Relaxed structures: R-3m RbHoSe2(10-14) on F-43m InP(110)

2 cells of RbHoSe2(10-14) on 3 of InP(110), with [1-210] along [1-10]; the film is strained by −0.3% and −4.6% in the plane and +1.0% along its normal. The learned potential PET-MAD placed the film on the substrate, for up to three pairs of terminations. DFT then relaxed up to 6 Å on each side of the interface, with the rest of the substrate held and the rest of the film rigid, and the same atoms of each slab alone.

The interface (12 Ho, 33 In, 33 P, 12 Rb and 24 Se atoms), relaxed in r2SCAN+rVV10:
114
Lattice="4.162 0 0 0 17.658 0 0 0 53.76" pbc="T T F"
P 2.079 4.235 6.893
P 2.079 10.121 6.893
P 2.079 16.007 6.893
In 4.16 5.468 7.554
In 4.16 11.354 7.554
In 4.16 17.24 7.554
In 2.084 2.93 9.113
In 2.084 8.816 9.113
In 2.084 14.702 9.113
P 0.002 1.466 9.213
P 0.002 7.352 9.213
P 0.002 13.238 9.213
P 2.082 4.383 11.247
P 2.082 10.269 11.247
P 2.082 16.155 11.247
In 0.002 5.865 11.307
In 0.002 11.752 11.307
In 0.002 17.637 11.307
P 0 1.472 13.353
In 2.081 2.943 13.353
P 0 7.357 13.353
In 2.081 8.829 13.353
P 0 13.243 13.353
In 2.081 14.715 13.353
In 0 0 15.434
P 2.081 4.415 15.434
In 0 5.886 15.434
P 2.081 10.3 15.434
In 0 11.772 15.434
P 2.081 16.186 15.434
P 0 1.472 17.515
In 2.081 2.943 17.515
P 0 7.357 17.515
In 2.081 8.829 17.515
P 0 13.243 17.515
In 2.081 14.715 17.515
In 0 0 19.596
P 2.081 4.415 19.596
In 0 5.886 19.596
P 2.081 10.3 19.596
In 0 11.772 19.596
P 2.081 16.186 19.596
P 0 1.472 21.677
In 2.081 2.943 21.677
P 0 7.357 21.677
In 2.081 8.829 21.677
P 0 13.243 21.677
In 2.081 14.715 21.677
P 2.08 10.287 23.706
In 4.161 11.698 23.658
P 2.08 16.283 23.715
In 4.161 5.851 23.766
In 4.161 0.105 23.864
P 2.08 4.337 23.85
P 4.16 13.234 25.645
In 2.079 14.639 25.624
P 4.16 7.458 25.753
In 2.079 8.898 25.831
In 2.079 2.977 26.072
P 4.16 1.405 26.155
In 4.16 11.597 27.533
In 4.159 6.02 27.813
In 4.16 17.017 27.846
P 2.079 10.287 27.943
P 2.079 15.631 27.908
P 2.078 4.579 28.087
Rb 2.078 1.726 29.912
Se 4.159 7.483 30.106
Se 4.159 16.918 30.635
Ho 2.078 14.923 30.728
Ho 2.078 5.634 30.803
Se 4.159 12.962 30.859
Rb 2.078 10.143 31.017
Se 4.159 3.818 31.255
Se 2.078 6.17 33.592
Se 2.078 14.996 33.58
Rb 4.159 8.64 33.946
Ho 4.159 13.114 33.866
Rb 4.159 17.59 33.861
Ho 4.159 4.228 33.978
Se 2.078 11.204 34.179
Se 2.078 2.37 34.255
Se 4.16 4.453 36.791
Se 4.16 13.282 36.791
Ho 2.078 2.529 37.038
Rb 2.078 6.941 37.04
Ho 2.078 11.358 37.038
Rb 2.078 15.77 37.04
Se 4.157 0.602 37.29
Se 4.157 9.431 37.29
Se 2.079 2.655 39.908
Se 2.079 11.484 39.908
Ho 4.159 0.731 40.155
Rb 4.159 5.143 40.158
Ho 4.159 9.56 40.155
Rb 4.159 13.972 40.158
Se 2.076 7.633 40.407
Se 2.076 16.462 40.407
Se 4.159 0.842 43.063
Se 4.159 9.671 43.063
Ho 2.076 7.793 43.301
Ho 2.076 16.622 43.301
Rb 2.079 3.299 43.373
Se 4.156 5.829 43.433
Rb 2.079 12.128 43.373
Se 4.156 14.658 43.433
Ho 4.156 5.83 46.193
Se 2.077 7.796 46.193
Ho 4.156 14.659 46.193
Se 2.077 16.625 46.193
Rb 4.161 1.473 46.825
Se 2.076 4.063 46.751
Rb 4.161 10.302 46.825
Se 2.076 12.892 46.751

The strained slab of R-3m RbHoSe2(10-14) alone (12 Ho, 12 Rb and 24 Se atoms), relaxed in r2SCAN+rVV10:
48
Lattice="4.162 0 0 0 17.658 0 0 0 30.24" pbc="T T F"
Rb 2.085 1.727 6.915
Rb 2.08 10.555 6.917
Se 4.161 7.95 7.016
Se 0 16.779 7.013
Se 4.161 4.244 7.575
Ho 2.079 6.194 7.581
Se 4.162 13.073 7.574
Ho 2.08 15.024 7.58
Se 2.08 6.2 10.307
Se 2.08 15.029 10.306
Rb 0.001 8.743 10.384
Ho 0 13.08 10.45
Rb 4.161 17.572 10.383
Ho 4.161 4.25 10.451
Se 2.08 2.384 10.682
Se 2.081 11.214 10.682
Se 4.161 4.418 13.319
Se 4.161 13.247 13.319
Ho 2.079 2.494 13.567
Rb 2.079 6.906 13.569
Ho 2.079 11.323 13.567
Rb 2.079 15.735 13.569
Se 4.159 0.567 13.818
Se 4.159 9.396 13.818
Se 2.08 2.62 16.436
Se 2.08 11.449 16.436
Ho 4.16 0.696 16.684
Rb 4.16 5.108 16.686
Ho 4.16 9.525 16.684
Rb 4.16 13.937 16.686
Se 2.078 7.598 16.936
Se 2.078 16.427 16.936
Se 4.16 0.807 19.592
Se 4.16 9.636 19.592
Ho 2.078 7.758 19.829
Ho 2.078 16.587 19.829
Rb 2.08 3.264 19.902
Rb 2.08 12.093 19.902
Se 4.157 5.793 19.962
Se 4.157 14.623 19.962
Ho 4.157 5.795 22.721
Se 2.078 7.761 22.721
Ho 4.157 14.624 22.721
Se 2.078 16.59 22.721
Se 2.077 4.028 23.28
Se 2.077 12.857 23.28
Rb 0 1.438 23.354
Rb 0 10.267 23.354
